Relaxed structures: Ra2Si

In Ra2Si, one Si atom in 8 was replaced by N or Ge. All runs used one cell of 24 atoms, in which the atoms and the lattice relaxed.

Ra2Si (Fm-3m), relaxed in HSE06 (VASP):
{"group": "Fm-3m", "cell": {"a": 8.177}, "sites": [["Ra", "8c", 0.25, 0.25, 0.25], ["Si", "4a", 0, 0, 0]]}

Ra2Si (Fm-3m), relaxed in HSE12 (VASP):
{"group": "Fm-3m", "cell": {"a": 8.167}, "sites": [["Ra", "8c", 0.25, 0.25, 0.25], ["Si", "4a", 0, 0, 0]]}

N substituting for Si in Ra2Si (Fm-3m), 1 in 8, relaxed in r2SCAN (VASP):
{"group": "Fm-3m", "cell": {"a": 16.158}, "sites": [["N", "4a", 0, 0, 0], ["Ra", "32f", 0.1195, 0.1195, 0.1195], ["Ra", "32f", 0.1252, 0.1252, 0.3748], ["Si", "4b", 0, 0, 0.5], ["Si", "24d", 0, 0.25, 0.25]]}

N substituting for Si in Ra2Si (Fm-3m), 1 in 8, relaxed in PBEsol (VASP):
{"group": "Fm-3m", "cell": {"a": 15.807}, "sites": [["N", "4a", 0, 0, 0], ["Ra", "32f", 0.1191, 0.1191, 0.1191], ["Ra", "32f", 0.1253, 0.1253, 0.3747], ["Si", "4b", 0, 0, 0.5], ["Si", "24d", 0, 0.25, 0.25]]}

Ge substituting for Si in Ra2Si (Fm-3m), 1 in 8, relaxed in r2SCAN (VASP):
{"group": "Fm-3m", "cell": {"a": 16.448}, "sites": [["Ge", "4a", 0, 0, 0], ["Ra", "32f", 0.1249, 0.1249, 0.3751], ["Ra", "32f", 0.1253, 0.1253, 0.1253], ["Si", "4b", 0, 0, 0.5], ["Si", "24d", 0, 0.25, 0.25]]}

Ge substituting for Si in Ra2Si (Fm-3m), 1 in 8, relaxed in PBEsol (VASP):
{"group": "Fm-3m", "cell": {"a": 16.087}, "sites": [["Ge", "4a", 0, 0, 0], ["Ra", "32f", 0.1249, 0.1249, 0.3751], ["Ra", "32f", 0.1254, 0.1254, 0.1254], ["Si", "4b", 0, 0, 0.5], ["Si", "24d", 0, 0.25, 0.25]]}

Ge substituting for Si in Ra2Si (Fm-3m), 1 in 8, relaxed in HSE12 (VASP):
{"group": "Fm-3m", "cell": {"a": 16.335}, "sites": [["Ge", "4a", 0, 0, 0], ["Ra", "32f", 0.1248, 0.1248, 0.3752], ["Ra", "32f", 0.1252, 0.1252, 0.1252], ["Si", "4b", 0, 0, 0.5], ["Si", "24d", 0, 0.25, 0.25]]}
